Relaxed crystal structures

KGeNbO5 (Pna21), relaxed in r2SCAN:
{"group": "Pna2_1", "cell": {"a": 13.461, "b": 6.68, "c": 11.091}, "sites": [["K", "4a", 0.3687, 0.7721, 0.317], ["K", "4a", 0.1098, 0.712, 0.0778], ["Nb", "4a", 0.3853, 0.5027, 0.019], ["Nb", "4a", 0.2445, 0.266, 0.2689], ["Ge", "4a", 0.495, 0.3229, 0.2744], ["Ge", "4a", 0.1831, 0.5025, 0.5295], ["O", "4a", 0.4849, 0.4953, 0.1589], ["O", "4a", 0.5041, 0.4638, 0.4088], ["O", "4a", 0.3885, 0.1779, 0.2952], ["O", "4a", 0.6015, 0.1754, 0.2569], ["O", "4a", 0.2188, 0.958, 0.6548], ["O", "4a", 0.2137, 0.0582, 0.4054], ["O", "4a", 0.1087, 0.2982, 0.5646], ["O", "4a", 0.1099, 0.7125, 0.5018], ["O", "4a", 0.2634, 0.5403, 0.6529], ["O", "4a", 0.26, 0.4591, 0.4053]]}

K2Ge2TaNbO10 (Pna21), relaxed in r2SCAN:
{"group": "Pna2_1", "cell": {"a": 13.429, "b": 6.689, "c": 11.064}, "sites": [["K", "4a", 0.3707, 0.7717, 0.316], ["K", "4a", 0.1097, 0.7109, 0.0777], ["Nb", "4a", 0.3841, 0.5029, 0.0194], ["Ta", "4a", 0.2445, 0.2629, 0.2678], ["Ge", "4a", 0.4957, 0.3235, 0.2731], ["Ge", "4a", 0.1829, 0.5037, 0.5261], ["O", "4a", 0.4852, 0.4956, 0.1569], ["O", "4a", 0.5046, 0.4631, 0.4075], ["O", "4a", 0.3885, 0.1788, 0.2922], ["O", "4a", 0.6015, 0.1746, 0.2537], ["O", "4a", 0.2193, 0.9587, 0.6508], ["O", "4a", 0.2136, 0.0605, 0.4012], ["O", "4a", 0.1088, 0.2995, 0.562], ["O", "4a", 0.1097, 0.7136, 0.4979], ["O", "4a", 0.2637, 0.5419, 0.6493], ["O", "4a", 0.26, 0.4602, 0.4016]]}

K2MgGeO4 (Pca21), relaxed in r2SCAN:
{"group": "Pca2_1", "cell": {"a": 11.148, "b": 5.557, "c": 15.89}, "sites": [["K", "4a", 0.0133, 0.5076, 0.064], ["K", "4a", 0.2638, 0.5455, 0.1855], ["K", "4a", 0.9865, -0.0078, 0.9427], ["K", "4a", 0.7328, 0.9491, 0.8186], ["Mg", "4a", 0.0101, 0.0128, 0.1924], ["Mg", "4a", 0.7375, 0.4664, 0.9387], ["Ge", "4a", 0.2653, 0.0292, 0.0684], ["Ge", "4a", 0.9912, 0.486, 0.8139], ["O", "4a", 0.2998, 0.3051, 0.0202], ["O", "4a", 0.6974, 0.1667, 0.9956], ["O", "4a", 0.4011, 0.8973, 0.1016], ["O", "4a", 0.5858, 0.5977, 0.8977], ["O", "4a", 0.1738, 0.0761, 0.1567], ["O", "4a", 0.8415, 0.4231, 0.842], ["O", "4a", 0.9853, 0.2067, 0.2928], ["O", "4a", 0.0251, 0.3203, 0.7224]]}

K4Ge4TaNb3O20 (P21), relaxed in r2SCAN:
{"group": "P2_1", "cell": {"a": 6.685, "b": 11.076, "c": 13.444, "beta": 89.91}, "sites": [["K", "2a", 0.7728, 0.3165, 0.3682], ["K", "2a", 0.7285, 0.3175, 0.8712], ["K", "2a", 0.7128, 0.0783, 0.1092], ["K", "2a", 0.7896, 0.0782, 0.6106], ["Nb", "2a", 0.503, 0.0192, 0.3856], ["Nb", "2a", 0.9966, 0.0206, 0.8836], ["Nb", "2a", 0.2663, 0.2681, 0.2439], ["Ta", "2a", 0.2367, 0.2694, 0.7446], ["Ge", "2a", 0.3222, 0.2738, 0.4951], ["Ge", "2a", 0.1756, 0.275, 0.9952], ["Ge", "2a", 0.5037, 0.5285, 0.1828], ["Ge", "2a", 0.9965, 0.5281, 0.6831], ["O", "2a", 0.4952, 0.1581, 0.4848], ["O", "2a", 0.0034, 0.1593, 0.9849], ["O", "2a", 0.4634, 0.408, 0.504], ["O", "2a", 0.0376, 0.4099, 0.0043], ["O", "2a", 0.178, 0.2937, 0.3884], ["O", "2a", 0.3208, 0.2944, 0.8881], ["O", "2a", 0.175, 0.2556, 0.6016], ["O", "2a", 0.3253, 0.2559, 0.1009], ["O", "2a", 0.9587, 0.653, 0.2194], ["O", "2a", 0.5415, 0.653, 0.7191], ["O", "2a", 0.0599, 0.4038, 0.2136], ["O", "2a", 0.4401, 0.4033, 0.7133], ["O", "2a", 0.2996, 0.5644, 0.1089], ["O", "2a", 0.2011, 0.5634, 0.6088], ["O", "2a", 0.7134, 0.5004, 0.1095], ["O", "2a", 0.7866, 0.5003, 0.61], ["O", "2a", 0.5414, 0.6514, 0.2637], ["O", "2a", 0.9584, 0.6513, 0.7637], ["O", "2a", 0.4601, 0.4038, 0.2597], ["O", "2a", 0.0398, 0.4035, 0.7599]]}

K2Ge2TaNbO10 (P-1), relaxed in r2SCAN:
{"group": "P-1", "cell": {"a": 6.996, "b": 9.164, "c": 7.464, "alpha": 85.52, "beta": 115.46, "gamma": 91.61}, "sites": [["K", "2i", 0.7415, 0.9175, 0.2951], ["K", "2i", 0.7582, 0.5838, 0.6996], ["Nb", "2i", 0.2489, 0.7508, 0.5044], ["Ta", "2i", 0.2499, 0.7483, 0.0052], ["Ge", "2i", 0.7549, 0.9354, 0.7816], ["Ge", "2i", 0.7445, 0.5651, 0.2169], ["O", "2i", 0.2051, 0.8035, 0.7269], ["O", "2i", 0.2935, 0.6949, 0.274], ["O", "2i", 0.9493, 0.8042, 0.9253], ["O", "2i", 0.957, 0.6659, 0.3809], ["O", "2i", 0.5419, 0.8343, 0.6189], ["O", "2i", 0.5495, 0.696, 0.0738], ["O", "2i", 0.1506, 0.9482, 0.3611], ["O", "2i", 0.1767, 0.5418, 0.9255], ["O", "2i", 0.3229, 0.957, 0.0759], ["O", "2i", 0.3498, 0.5519, 0.6406]]}

K2Ge2TaNbO10 (Pc), relaxed in r2SCAN:
{"group": "Pn", "cell": {"a": 11.069, "b": 13.447, "c": 6.678, "beta": 90.19}, "sites": [["K", "2a", 0.316, 0.1203, 0.772], ["K", "2a", 0.3153, 0.62, 0.7284], ["K", "2a", 0.0738, 0.8605, 0.7121], ["K", "2a", 0.0799, 0.3597, 0.7915], ["Nb", "2a", 0.017, 0.1354, 0.503], ["Ta", "2a", 0.02, 0.6337, 0.9976], ["Nb", "2a", 0.2668, 0.9953, 0.266], ["Ta", "2a", 0.2679, 0.4943, 0.2406], ["Ge", "2a", 0.2726, 0.2459, 0.3241], ["Ge", "2a", 0.2721, 0.7457, 0.1779], ["Ge", "2a", 0.5271, 0.9326, 0.5028], ["Ge", "2a", 0.5242, 0.4331, 0.9961], ["O", "2a", 0.1567, 0.235, 0.4959], ["O", "2a", 0.1548, 0.7356, 0.0066], ["O", "2a", 0.4071, 0.2553, 0.4635], ["O", "2a", 0.4054, 0.7541, 0.0355], ["O", "2a", 0.2923, 0.1391, 0.1787], ["O", "2a", 0.2915, 0.6388, 0.3224], ["O", "2a", 0.2522, 0.352, 0.1754], ["O", "2a", 0.2546, 0.8518, 0.3257], ["O", "2a", 0.6522, 0.9687, 0.9583], ["O", "2a", 0.6493, 0.4686, 0.5429], ["O", "2a", 0.4033, 0.9639, 0.0592], ["O", "2a", 0.3992, 0.4643, 0.4415], ["O", "2a", 0.5621, 0.8579, 0.299], ["O", "2a", 0.5602, 0.3596, 0.2019], ["O", "2a", 0.4988, 0.8595, 0.7127], ["O", "2a", 0.4959, 0.3593, 0.7873], ["O", "2a", 0.6506, 0.0132, 0.5401], ["O", "2a", 0.6477, 0.5133, 0.959], ["O", "2a", 0.4033, 0.0103, 0.4597], ["O", "2a", 0.3997, 0.51, 0.0399]]}
